Relaxed structures: C2/m TaSb2(001) on P2/c Lu2WO6(001)

4 cells of TaSb2(001) on 2 of Lu2WO6(001), with [010] along [100]; the film is strained by +1.7% and +1.5% in the plane and −1.2% along its normal. The learned potential PET-MAD placed the film on the substrate, for up to three pairs of terminations. DFT then relaxed up to 6 Å on each side of the interface, with the rest of the substrate held and the rest of the film rigid, and the same atoms of each slab alone.

The interface (32 Lu, 96 O, 32 Sb, 16 Ta and 16 W atoms), relaxed in r2SCAN+rVV10:
192
Lattice="0 7.4543 0 -10.4172 0 0 0 0 48" pbc="T T F"
O -9.249 1.781 6.697
O -4.041 1.781 6.697
O -5.375 6.751 6.84
O -0.166 6.751 6.84
O -6.723 3.152 6.944
O -1.515 3.152 6.944
Lu -8.559 3.941 7.076
Lu -3.35 3.941 7.076
O -8.077 6.14 7.104
O -2.868 6.14 7.104
W -9.17 0.182 7.475
W -3.961 0.182 7.475
O -10.136 4.489 8.605
O -4.927 4.489 8.605
O -7.677 0.702 8.711
O -2.468 0.702 8.711
Lu -6.496 6.093 8.735
Lu -1.287 6.093 8.735
Lu -6.215 2.48 8.825
Lu -1.007 2.48 8.825
O -10.202 0.376 9.062
O -4.994 0.376 9.062
O -7.709 4.088 9.137
O -2.5 4.088 9.137
O -9.668 2.714 10.348
O -4.46 2.714 10.348
W -9.166 4.483 10.381
W -3.958 4.483 10.381
O -8.018 6.123 10.439
O -2.81 6.123 10.439
Lu -8.736 0.713 10.735
Lu -3.528 0.713 10.735
O -5.393 5.592 10.773
O -0.184 5.592 10.773
O -7.036 2.053 11.051
O -1.828 2.053 11.051
O -8.594 4.286 12.142
O -3.386 4.286 12.142
O -10.252 0.738 12.328
O -5.043 0.738 12.328
Lu -6.849 5.606 12.431
Lu -1.641 5.606 12.431
O -7.62 0.177 12.701
O -2.411 0.177 12.701
W -6.485 1.838 12.798
W -1.277 1.838 12.798
O -5.936 3.596 12.798
O -0.727 3.596 12.798
O -5.394 5.966 14.009
O -0.185 5.966 14.009
O -7.913 2.248 14.054
O -2.705 2.248 14.054
Lu -9.175 0.15 14.269
Lu -3.966 0.15 14.269
Lu -9.46 3.877 14.269
Lu -4.252 3.877 14.269
O -5.394 1.788 14.529
O -0.185 1.788 14.529
O -7.913 5.506 14.484
O -2.705 5.506 14.484
O -5.936 4.158 15.74
O -0.727 4.158 15.74
W -6.485 5.916 15.74
W -1.277 5.916 15.74
O -7.62 0.123 15.837
O -2.411 0.123 15.837
Lu -6.849 2.148 16.107
Lu -1.641 2.148 16.107
O -10.252 7.016 16.21
O -5.043 7.016 16.21
O -8.594 3.468 16.396
O -3.386 3.468 16.396
O -7.032 5.717 17.508
O -1.823 5.717 17.508
O -5.374 2.169 17.693
O -0.165 2.169 17.693
Lu -8.777 7.037 17.796
Lu -3.568 7.037 17.796
O -8.006 1.608 18.066
O -2.797 1.608 18.066
W -9.141 3.269 18.163
W -3.932 3.269 18.163
O -9.69 5.027 18.163
O -4.481 5.027 18.163
O -7.712 3.679 19.419
O -2.504 3.679 19.419
O -10.232 7.397 19.374
O -5.023 7.397 19.374
Lu -6.451 1.581 19.634
Lu -1.242 1.581 19.634
Lu -6.166 5.308 19.634
Lu -0.957 5.308 19.634
O -7.712 6.937 19.849
O -2.504 6.937 19.849
O -10.232 3.219 19.894
O -5.023 3.219 19.894
O -9.69 5.589 21.105
O -4.481 5.589 21.105
W -9.141 7.347 21.105
W -3.932 7.347 21.105
O -8.006 1.554 21.202
O -2.797 1.554 21.202
Lu -8.777 3.579 21.472
Lu -3.568 3.579 21.472
O -5.374 0.992 21.576
O -0.165 0.992 21.576
O -7.032 4.899 21.761
O -1.823 4.899 21.761
O -8.57 7.139 22.848
O -3.405 7.193 22.896
O -10.242 3.572 23.094
O -5.026 3.644 23.068
Lu -6.855 1.036 23.167
Lu -1.615 0.973 23.214
O -7.618 3.067 23.422
O -2.403 2.988 23.483
W -6.494 4.708 23.521
W -1.262 4.666 23.518
O -5.972 6.476 23.511
O -0.712 6.452 23.472
O -5.249 1.412 24.704
O -2.778 5.124 24.669
O -0.17 1.383 24.823
O -7.962 5.148 24.799
Lu -9.447 6.831 24.869
Lu -9.111 3.034 25.049
Lu -4.325 6.717 24.99
O -7.95 0.923 25.138
Lu -3.926 3.184 25.078
O -5.45 4.666 25.237
O -0.255 4.779 25.247
O -2.39 0.257 25.62
O -6.072 7.002 26.331
W -6.342 1.383 26.355
O -7.266 2.985 26.391
O -2.14 3.01 26.373
Lu -1.768 5.746 26.517
W -1.1 1.577 26.645
Lu -6.95 5.085 26.783
O -0.037 7.145 26.889
O -4.593 2.119 26.951
O -9.836 2.562 27.032
O -3.848 5.656 27.105
O -8.957 5.1 27.605
Ta -9.698 6.632 28.733
Ta -4.761 1.519 28.818
Ta -9.758 3.571 28.759
Ta -4.561 5.293 28.852
Sb -1.715 1.421 29.319
Sb -6.786 7.046 29.324
Sb -6.78 3.399 29.426
Sb -1.589 5.142 29.496
Sb -9.107 1.434 30.721
Sb -3.889 3.336 30.928
Sb -3.877 7.074 30.953
Sb -9.038 5.164 31.102
Ta -0.834 7.034 31.436
Ta -6.086 1.477 31.479
Ta -0.838 3.3 31.463
Ta -6.068 5.206 31.537
Sb -1.767 1.445 33.465
Sb -6.976 3.309 33.465
Sb -1.767 5.172 33.465
Sb -6.976 7.036 33.465
Sb -4.537 1.492 33.953
Sb -9.745 3.356 33.953
Sb -4.537 5.219 33.953
Sb -9.745 7.083 33.953
Ta -0.235 1.484 35.919
Ta -5.444 3.348 35.919
Ta -0.235 5.211 35.919
Ta -5.444 7.075 35.919
Sb -7.686 1.444 36.468
Sb -2.477 3.308 36.468
Sb -7.686 5.171 36.468
Sb -2.477 7.035 36.468
Sb -4.747 1.47 38.089
Sb -9.955 3.334 38.089
Sb -4.747 5.197 38.089
Sb -9.955 7.061 38.089
Ta -1.779 1.458 38.588
Ta -6.988 3.322 38.588
Ta -1.779 5.185 38.588
Ta -6.988 7.049 38.588
Sb -7.954 1.464 40.608
Sb -2.745 3.328 40.608
Sb -7.954 5.191 40.608
Sb -2.745 7.055 40.608
Sb -0.566 1.474 41.227
Sb -5.775 3.337 41.227
Sb -0.566 5.201 41.227
Sb -5.775 7.064 41.227

The strained slab of C2/m TaSb2(001) alone (32 Sb and 16 Ta atoms), relaxed in r2SCAN+rVV10:
48
Lattice="0 7.4543 0 -10.4172 0 0 0 0 25.6" pbc="T T F"
Sb -1.661 1.507 6.666
Sb -6.87 3.371 6.665
Sb -1.661 5.234 6.666
Sb -6.87 7.098 6.667
Ta -4.735 1.508 6.762
Ta -9.943 3.372 6.763
Ta -4.735 5.235 6.763
Ta -9.944 7.098 6.762
Sb -9.025 1.51 8.634
Sb -3.817 3.373 8.635
Sb -9.025 5.237 8.635
Sb -3.816 7.1 8.635
Ta -6.06 1.507 9.075
Ta -0.851 3.37 9.075
Ta -6.06 5.234 9.075
Ta -0.851 7.098 9.075
Sb -1.775 1.491 11.1
Sb -6.984 3.355 11.1
Sb -1.775 5.218 11.1
Sb -6.984 7.082 11.1
Sb -4.545 1.538 11.589
Sb -9.753 3.402 11.589
Sb -4.545 5.265 11.589
Sb -9.753 7.129 11.589
Ta -0.243 1.53 13.554
Ta -5.452 3.393 13.554
Ta -0.243 5.257 13.554
Ta -5.452 7.12 13.554
Sb -7.693 1.49 14.103
Sb -2.485 3.353 14.103
Sb -7.693 5.217 14.103
Sb -2.485 7.081 14.103
Sb -4.755 1.516 15.724
Sb -9.963 3.38 15.724
Sb -4.755 5.243 15.724
Sb -9.963 7.107 15.724
Ta -1.787 1.504 16.223
Ta -6.995 3.367 16.223
Ta -1.787 5.231 16.223
Ta -6.995 7.095 16.223
Sb -7.962 1.51 18.244
Sb -2.753 3.374 18.244
Sb -7.962 5.237 18.244
Sb -2.753 7.101 18.244
Sb -0.574 1.519 18.862
Sb -5.783 3.383 18.862
Sb -0.574 5.247 18.862
Sb -5.783 7.11 18.862

The interface (32 Lu, 96 O, 32 Sb, 16 Ta and 16 W atoms), relaxed in r2SCAN+rVV10:
192
Lattice="0 7.4543 0 -10.4172 0 0 0 0 50.4" pbc="T T F"
O -8.381 0.87 7.088
O -3.172 0.87 7.088
O -10.351 6.546 8.251
O -5.143 6.546 8.251
W -9.089 0.436 8.578
W -3.881 0.436 8.578
Lu -9.206 4.472 8.575
Lu -3.997 4.472 8.575
O -9.921 2.238 8.65
O -4.712 2.238 8.65
O -7.967 6.17 8.668
O -2.759 6.17 8.668
O -7.777 0.897 9.971
O -2.568 0.897 9.971
O -5.289 4.483 10.133
O -0.08 4.483 10.133
Lu -6.498 6.3 10.171
Lu -1.29 6.3 10.171
O -7.966 4.023 10.341
O -2.757 4.023 10.341
Lu -6.154 2.369 10.377
Lu -0.946 2.369 10.377
O -10.323 0.431 10.543
O -5.114 0.431 10.543
O -9.731 2.741 11.849
O -4.522 2.741 11.849
W -9.165 4.483 11.808
W -3.957 4.483 11.808
O -7.959 6.103 11.835
O -2.751 6.103 11.835
Lu -8.83 0.678 12.074
Lu -3.621 0.678 12.074
O -5.309 5.643 12.262
O -0.101 5.643 12.262
O -7.079 2.046 12.451
O -1.87 2.046 12.451
O -8.594 4.286 13.545
O -3.386 4.286 13.545
O -10.252 0.738 13.731
O -5.043 0.738 13.731
Lu -6.849 5.606 13.834
Lu -1.641 5.606 13.834
O -7.62 0.177 14.104
O -2.411 0.177 14.104
W -6.485 1.838 14.201
W -1.277 1.838 14.201
O -5.936 3.596 14.201
O -0.727 3.596 14.201
O -5.394 5.966 15.412
O -0.185 5.966 15.412
O -7.913 2.248 15.457
O -2.705 2.248 15.457
Lu -9.175 0.15 15.672
Lu -3.966 0.15 15.672
Lu -9.46 3.877 15.672
Lu -4.252 3.877 15.672
O -5.394 1.788 15.932
O -0.185 1.788 15.932
O -7.913 5.506 15.887
O -2.705 5.506 15.887
O -5.936 4.158 17.143
O -0.727 4.158 17.143
W -6.485 5.916 17.143
W -1.277 5.916 17.143
O -7.62 0.123 17.24
O -2.411 0.123 17.24
Lu -6.849 2.148 17.51
Lu -1.641 2.148 17.51
O -10.252 7.016 17.613
O -5.043 7.016 17.613
O -8.594 3.468 17.799
O -3.386 3.468 17.799
O -7.032 5.717 18.91
O -1.823 5.717 18.91
O -5.374 2.169 19.096
O -0.165 2.169 19.096
Lu -8.777 7.037 19.2
Lu -3.568 7.037 19.2
O -8.006 1.608 19.469
O -2.797 1.608 19.469
W -9.141 3.269 19.566
W -3.932 3.269 19.566
O -9.69 5.027 19.566
O -4.481 5.027 19.566
O -7.712 3.679 20.822
O -2.504 3.679 20.822
O -10.232 7.397 20.777
O -5.023 7.397 20.777
Lu -6.451 1.581 21.037
Lu -1.242 1.581 21.037
Lu -6.166 5.308 21.037
Lu -0.957 5.308 21.037
O -10.232 3.219 21.297
O -5.023 3.219 21.297
O -7.712 6.937 21.252
O -2.504 6.937 21.252
O -9.69 5.589 22.508
O -4.481 5.589 22.508
W -9.141 7.347 22.508
W -3.932 7.347 22.508
O -8.006 1.554 22.605
O -2.797 1.554 22.605
Lu -8.777 3.579 22.875
Lu -3.568 3.579 22.875
O -5.374 0.992 22.979
O -0.165 0.992 22.979
O -7.032 4.899 23.164
O -1.823 4.899 23.164
O -8.589 7.12 24.26
O -3.359 7.151 24.268
O -10.258 3.614 24.478
O -5.048 3.583 24.454
Lu -6.862 1.02 24.559
Lu -1.627 1.052 24.604
O -7.646 3.066 24.83
O -2.43 3.087 24.855
W -6.465 4.686 24.92
W -1.263 4.716 24.925
O -5.928 6.44 24.882
O -0.714 6.483 24.899
O -5.364 1.343 26.041
O -0.187 1.438 26.183
O -7.819 5.146 26.278
O -2.592 5.21 26.282
Lu -9.478 6.792 26.308
Lu -4.266 6.777 26.301
O -7.941 0.882 26.541
Lu -3.909 2.935 26.477
Lu -9.092 2.991 26.479
O -5.258 4.645 26.623
O -0.058 4.716 26.64
O -2.695 0.882 26.665
W -6.466 1.274 27.843
O -7.345 2.982 27.805
O -2.115 3.087 27.776
O -5.954 6.92 27.755
O -0.631 7.061 27.935
W -1.289 1.375 27.97
Lu -6.629 4.953 28.185
Lu -1.425 5.054 28.19
O -4.894 2.014 28.336
O -10.035 2.214 28.525
O -7.292 0.865 29.458
O -1.949 1.361 29.699
Sb -3.611 6.634 29.675
Sb -9.124 5.462 29.873
Sb -4.491 3.801 30.19
Sb -8.971 1.893 30.302
Ta -2.756 1.692 31.58
Ta -8.016 7.172 31.724
Ta -7.89 3.859 31.787
Ta -2.814 5.42 31.92
Sb -0.613 3.563 32.245
Sb -5.795 1.713 32.268
Sb -0.582 7.264 32.315
Sb -5.708 5.521 32.434
Sb -8.706 1.737 33.835
Sb -3.49 3.52 33.92
Sb -3.479 7.381 33.882
Sb -8.719 5.481 33.962
Ta -1.305 1.727 34.406
Ta -6.502 3.572 34.429
Ta -1.274 5.436 34.444
Ta -6.532 7.356 34.453
Sb -5.577 1.715 36.423
Sb -0.369 3.579 36.423
Sb -5.577 5.442 36.423
Sb -0.369 7.306 36.423
Sb -2.808 1.762 36.912
Sb -8.016 3.625 36.912
Sb -2.808 5.489 36.912
Sb -8.016 7.353 36.912
Ta -7.124 1.75 38.893
Ta -1.915 3.614 38.893
Ta -7.124 5.477 38.893
Ta -1.915 7.341 38.893
Sb -10.072 1.752 39.322
Sb -4.863 3.615 39.322
Sb -10.072 5.479 39.322
Sb -4.863 7.342 39.322
Sb -2.711 1.753 41.107
Sb -7.919 3.616 41.107
Sb -2.711 5.48 41.107
Sb -7.919 7.343 41.107
Ta -5.603 1.752 41.362
Ta -0.394 3.616 41.362
Ta -5.603 5.479 41.362
Ta -0.394 7.343 41.362
Sb -0.786 1.756 43.383
Sb -5.995 3.619 43.383
Sb -0.786 5.483 43.383
Sb -5.995 7.346 43.383

The strained slab of C2/m TaSb2(001) alone (32 Sb and 16 Ta atoms), relaxed in r2SCAN+rVV10:
48
Lattice="0 7.4543 0 -10.4172 0 0 0 0 26.88" pbc="T T F"
Sb -7.356 1.93 6.741
Sb -3.705 3.727 6.719
Sb -8.92 5.645 6.722
Sb -2.145 7.441 6.739
Ta -2.663 2.008 8.608
Ta -7.947 3.887 8.604
Ta -2.738 5.488 8.602
Ta -7.873 7.367 8.609
Sb -0.365 0.018 9.075
Sb -5.574 1.9 9.075
Sb -0.434 3.767 9.086
Sb -5.643 5.606 9.084
Sb -3.396 0.025 10.674
Sb -8.606 1.894 10.674
Sb -3.397 3.75 10.794
Sb -8.606 5.625 10.795
Ta -6.408 0.016 11.197
Ta -1.201 1.899 11.197
Ta -6.4 3.767 11.189
Ta -1.19 5.604 11.191
Sb -0.27 0.012 13.183
Sb -5.479 1.875 13.183
Sb -0.27 3.739 13.183
Sb -5.479 5.603 13.183
Sb -7.918 0.059 13.672
Sb -2.709 1.922 13.672
Sb -7.918 3.786 13.672
Sb -2.709 5.65 13.672
Ta -1.817 0.047 15.653
Ta -7.025 1.911 15.653
Ta -1.817 3.774 15.653
Ta -7.025 5.638 15.653
Sb -4.764 0.049 16.082
Sb -9.973 1.912 16.082
Sb -4.764 3.776 16.082
Sb -9.973 5.639 16.082
Sb -7.821 0.05 17.867
Sb -2.612 1.913 17.867
Sb -7.821 3.777 17.867
Sb -2.612 5.64 17.867
Ta -0.295 0.049 18.123
Ta -5.504 1.913 18.123
Ta -0.295 3.777 18.123
Ta -5.504 5.64 18.123
Sb -5.896 0.053 20.144
Sb -0.688 1.916 20.144
Sb -5.896 3.78 20.144
Sb -0.688 5.643 20.144
